Relaxed structures: Cu3Au(111) on Al-ended V2AlC(0001) (211 MAX structure)

The metal film is strained to fit the substrate, and the learned potential PET-MAD placed it. DFT then relaxed the substrate's upper half and the film's two nearest planes, with the rest of the film rigid.

The substrate's slab alone (26 Al, 26 C and 52 V atoms), relaxed in r2SCAN+rVV10:
104
Lattice="-10.0799 2.4941 0 -7.1999 -7.4824 0 0 0 30.6721" pbc="T T F"
V -12.962 -5.817 5.5
V -10.082 -5.817 5.5
V -7.202 -5.817 5.5
V -14.402 -3.323 5.5
V -11.522 -3.323 5.5
V -8.642 -3.323 5.5
V -5.762 -3.323 5.5
V -12.962 -0.829 5.5
V -10.082 -0.829 5.5
V -7.202 -0.829 5.5
V -4.322 -0.829 5.5
V -1.442 -0.829 5.5
V -8.642 1.665 5.5
C -7.202 -7.48 6.545
C -14.402 -4.986 6.545
C -11.522 -4.986 6.545
C -8.642 -4.986 6.545
C -5.762 -4.986 6.545
C -12.962 -2.492 6.545
C -10.082 -2.492 6.545
C -7.202 -2.492 6.545
C -4.322 -2.492 6.545
C -11.522 0.002 6.545
C -8.642 0.002 6.545
C -5.762 0.002 6.545
C -2.882 0.002 6.545
V -8.642 -6.649 7.695
V -15.842 -4.155 7.695
V -12.962 -4.155 7.695
V -10.082 -4.155 7.695
V -7.202 -4.155 7.695
V -4.322 -4.155 7.695
V -11.522 -1.661 7.695
V -8.642 -1.661 7.695
V -5.762 -1.661 7.695
V -2.882 -1.661 7.695
V -10.082 0.833 7.695
V -7.202 0.833 7.695
V -4.322 0.833 7.695
Al -12.96 -5.82 9.853
Al -10.08 -5.82 9.853
Al -7.2 -5.82 9.853
Al -14.4 -3.325 9.853
Al -11.52 -3.325 9.853
Al -8.64 -3.325 9.853
Al -5.76 -3.325 9.853
Al -12.96 -0.831 9.853
Al -10.08 -0.831 9.853
Al -7.2 -0.831 9.853
Al -4.32 -0.831 9.853
Al -1.44 -0.831 9.853
Al -8.64 1.663 9.853
V -8.64 -6.651 12.003
V -15.84 -4.157 12.003
V -12.96 -4.157 12.003
V -10.08 -4.157 12.003
V -7.2 -4.157 12.003
V -4.32 -4.157 12.003
V -11.52 -1.663 12.003
V -8.64 -1.663 12.003
V -5.76 -1.663 12.003
V -2.88 -1.663 12.003
V -10.08 0.831 12.003
V -7.2 0.831 12.003
V -4.32 0.831 12.003
C -14.4 -4.988 13.129
C -11.52 -4.988 13.129
C -8.64 -4.988 13.129
C -5.76 -4.988 13.129
C -12.96 -2.494 13.129
C -10.08 -2.494 13.129
C -7.2 -2.494 13.129
C -4.32 -2.494 13.129
C -11.52 0 13.129
C -8.64 0 13.129
C -5.76 0 13.129
C -2.88 0 13.129
C 0 0 13.129
V -12.96 -5.82 14.257
V -10.08 -5.82 14.257
V -7.2 -5.82 14.257
V -14.4 -3.326 14.257
V -11.52 -3.326 14.257
V -8.64 -3.326 14.257
V -5.76 -3.326 14.257
V -12.96 -0.832 14.257
V -10.08 -0.832 14.257
V -7.2 -0.832 14.257
V -4.32 -0.832 14.257
V -1.44 -0.832 14.257
V -8.64 1.663 14.257
Al -8.639 -6.65 16.409
Al -15.839 -4.156 16.409
Al -12.959 -4.156 16.409
Al -10.079 -4.156 16.409
Al -7.199 -4.156 16.409
Al -4.319 -4.156 16.409
Al -11.519 -1.662 16.409
Al -8.639 -1.662 16.409
Al -5.759 -1.662 16.409
Al -2.879 -1.662 16.409
Al -10.079 0.832 16.409
Al -7.199 0.833 16.409
Al -4.319 0.833 16.409

The strained film alone (16 Au and 48 Cu atoms), relaxed in r2SCAN+rVV10:
64
Lattice="-10.0799 2.4941 0 -7.1999 -7.4824 0 0 0 30.6721" pbc="T T F"
Au -7.277 -7.317 18.624
Au -12.317 -6.07 18.624
Au -3.677 -3.576 18.624
Au -8.717 -2.329 18.624
Cu -9.787 -6.655 18.715
Cu -5.448 -5.474 18.716
Cu -14.827 -5.407 18.715
Cu -8.035 -4.834 18.716
Cu -10.488 -4.227 18.716
Cu -13.075 -3.587 18.716
Cu -6.187 -2.913 18.715
Cu -11.227 -1.666 18.715
Cu -1.848 -1.733 18.716
Cu -4.435 -1.092 18.716
Cu -6.888 -0.486 18.716
Cu -9.475 0.155 18.716
Cu -8.351 -6.281 20.832
Cu -10.881 -5.655 20.833
Cu -13.391 -5.034 20.832
Cu -15.921 -4.408 20.833
Au -6.556 -4.406 20.843
Cu -9.074 -3.777 20.832
Au -11.596 -3.159 20.843
Cu -14.114 -2.53 20.832
Cu -4.751 -2.54 20.832
Cu -7.281 -1.914 20.833
Cu -9.791 -1.293 20.832
Cu -12.321 -0.667 20.833
Au -2.956 -0.665 20.843
Cu -5.474 -0.036 20.832
Au -7.996 0.582 20.843
Cu -10.514 1.211 20.832
Cu -6.914 -5.859 22.981
Au -9.434 -5.236 22.981
Cu -11.954 -4.612 22.981
Au -14.473 -3.989 22.981
Cu -5.114 -3.989 22.981
Cu -7.633 -3.365 22.981
Cu -10.154 -2.741 22.981
Cu -12.673 -2.118 22.981
Cu -3.314 -2.118 22.981
Au -5.834 -1.494 22.981
Cu -8.353 -0.871 22.981
Au -10.873 -0.247 22.981
Cu -1.514 -0.247 22.981
Cu -4.033 0.376 22.981
Cu -6.554 1 22.981
Cu -9.073 1.623 22.981
Au -7.274 -7.314 25.127
Cu -9.794 -6.691 25.127
Au -12.314 -6.067 25.127
Cu -14.834 -5.443 25.127
Cu -5.474 -5.443 25.127
Cu -7.994 -4.82 25.127
Cu -10.513 -4.196 25.127
Cu -13.033 -3.573 25.127
Au -3.674 -3.573 25.127
Cu -6.194 -2.949 25.127
Au -8.713 -2.326 25.127
Cu -11.233 -1.702 25.127
Cu -1.874 -1.702 25.127
Cu -4.393 -1.079 25.127
Cu -6.913 -0.455 25.127
Cu -9.433 0.168 25.127
